Relaxed structures: P21/m Ta2Se3(10-1) on P-3m1 Pr2O2Se(0001)

2 cells of Ta2Se3(10-1) on 5 of Pr2O2Se(0001), with [010] along [1-100]; the film is strained by +2.2% and +1.6% in the plane and −1.2% along its normal. The learned potential PET-MAD placed the film on the substrate, for up to three pairs of terminations. DFT then relaxed up to 6 Å on each side of the interface, with the rest of the substrate held and the rest of the film rigid, and the same atoms of each slab alone.

The interface (30 O, 30 Pr, 39 Se and 16 Ta atoms), relaxed in r2SCAN+rVV10:
115
Lattice="0 6.9774 0 -10.071 -3.4887 0 0 0 44.8" pbc="T T F"
O -6.044 -1.165 6.849
O -8.059 2.324 6.849
O -4.03 2.324 6.849
O -0.002 2.324 6.849
O -2.016 5.813 6.849
Pr -8.06 -2.326 7.411
Pr -6.045 1.163 7.411
Pr -2.017 1.163 7.411
Pr -4.031 4.651 7.411
Pr -0.003 4.651 7.411
Se -8.058 0.003 9.504
Se -4.029 0.003 9.504
Se -0.001 0.003 9.504
Se -6.044 3.492 9.504
Se -2.015 3.492 9.504
Pr -6.043 -1.163 11.596
Pr -8.057 2.326 11.596
Pr -4.028 2.326 11.596
Pr 0 2.326 11.596
Pr -2.014 5.814 11.596
O -8.057 -2.326 12.21
O -6.043 1.163 12.21
O -2.014 1.163 12.21
O -4.028 4.652 12.21
O 0 4.652 12.21
O -6.043 -1.163 13.987
O -8.057 2.326 13.987
O -4.028 2.326 13.987
O 0 2.326 13.987
O -2.014 5.814 13.987
Pr -8.057 -2.326 14.601
Pr -6.043 1.163 14.601
Pr -2.014 1.163 14.601
Pr -4.028 4.652 14.601
Pr 0 4.652 14.601
Se -8.057 0 16.639
Se -4.028 0 16.639
Se 0 0 16.639
Se -6.043 3.489 16.639
Se -2.014 3.489 16.639
Pr -6.043 -1.163 18.677
Pr -8.057 2.326 18.677
Pr -4.028 2.326 18.677
Pr 0 2.326 18.677
Pr -2.014 5.814 18.677
O -8.057 -2.326 19.292
O -6.043 1.163 19.292
O -2.014 1.163 19.292
O -4.028 4.652 19.292
O 0 4.652 19.292
O -6.043 -1.163 21.069
O -8.057 2.326 21.069
O -4.028 2.326 21.069
O 0 2.326 21.069
O -2.014 5.814 21.069
Pr -8.06 -2.336 21.672
Pr -6.037 1.165 21.694
Pr -2.007 1.17 21.683
Pr -0.007 4.642 21.679
Pr -4.026 4.661 21.699
Se -3.973 0.056 23.655
Se -10.041 3.436 23.694
Se -1.972 3.529 23.734
Se -8.122 -0.136 23.788
Se -6.13 3.578 23.777
Pr -5.761 -0.978 25.724
Pr -8.154 2.07 25.708
Pr -0.19 2.169 25.807
Pr -4.081 2.469 25.785
Pr -1.893 5.908 25.874
O -6.063 1.258 26.002
O -3.862 4.806 26.111
O -2.202 1.206 26.154
O -9.933 0.758 26.802
O -9.748 3.574 26.914
Se -7.831 -1.37 28.228
Se -4.524 0.286 28.366
Se -7.516 2.091 28.625
Ta -9.653 3.49 28.835
Se -4.481 3.74 28.8
Ta -9.715 0.639 28.983
Se -1.688 5.603 28.997
Se -1.37 2.036 29.056
Ta -6.447 0.033 30.032
Ta -6.626 4.155 30.101
Ta -3.942 -1.164 30.377
Ta -3.809 1.688 30.361
Se -9.028 -3.107 31.388
Se -8.715 0.309 31.431
Ta -0.677 5.271 31.381
Ta -0.705 2.418 31.496
Se -5.916 2.073 31.665
Se -5.849 -1.431 32.014
Se -2.804 3.788 32.01
Se -2.482 0.292 32.121
Se -0.475 2.043 34.341
Se -0.475 5.532 34.341
Se -7.369 0.301 34.439
Se -7.369 3.79 34.439
Se -4.406 -1.444 34.616
Se -4.406 2.045 34.616
Ta -2.496 0.302 34.942
Ta -2.496 3.791 34.942
Ta -9.292 -3.191 36.081
Ta -9.292 0.298 36.081
Ta -6.777 -1.442 36.196
Ta -6.777 2.047 36.196
Ta -3.51 2.038 36.948
Ta -3.51 5.527 36.948
Se -1.683 0.296 37.468
Se -1.683 3.785 37.468
Se -5.392 0.298 37.731
Se -5.392 3.787 37.731
Se -8.699 -1.451 37.872
Se -8.699 2.038 37.872

The strained slab of P21/m Ta2Se3(10-1) alone (24 Se and 16 Ta atoms), relaxed in r2SCAN+rVV10:
40
Lattice="0 6.9774 0 -10.071 -3.4887 0 0 0 23.04" pbc="T T F"
Se -4.645 0.341 6.711
Se -7.902 -1.391 6.847
Se -7.841 2.101 6.936
Se -4.537 3.82 7.026
Se -1.486 2.074 7.257
Se -1.517 5.603 7.286
Ta -9.713 -3.162 7.755
Ta -9.748 0.374 7.754
Ta -6.476 0.225 8.455
Ta -6.562 4.047 8.486
Ta -3.935 -1.183 8.643
Ta -3.813 1.804 8.639
Ta -0.651 2.078 9.759
Ta -0.623 5.568 9.769
Se -8.831 0.326 10.097
Se -5.849 2.116 10.093
Se -8.828 3.841 10.113
Se -5.832 -1.369 10.318
Se -2.639 3.818 10.382
Se -2.618 0.323 10.468
Se -0.507 2.076 12.758
Se -0.507 5.565 12.758
Se -7.401 0.335 12.856
Se -7.401 3.823 12.856
Se -4.438 -1.41 13.033
Se -4.438 2.079 13.033
Ta -2.528 0.336 13.359
Ta -2.528 3.824 13.359
Ta -9.324 -3.157 14.498
Ta -9.324 0.331 14.498
Ta -6.809 -1.409 14.613
Ta -6.809 2.08 14.613
Ta -3.542 2.072 15.365
Ta -3.542 5.56 15.365
Se -1.715 0.33 15.885
Se -1.715 3.818 15.885
Se -5.424 0.332 16.148
Se -5.424 3.821 16.148
Se -8.731 -1.417 16.289
Se -8.731 2.071 16.289
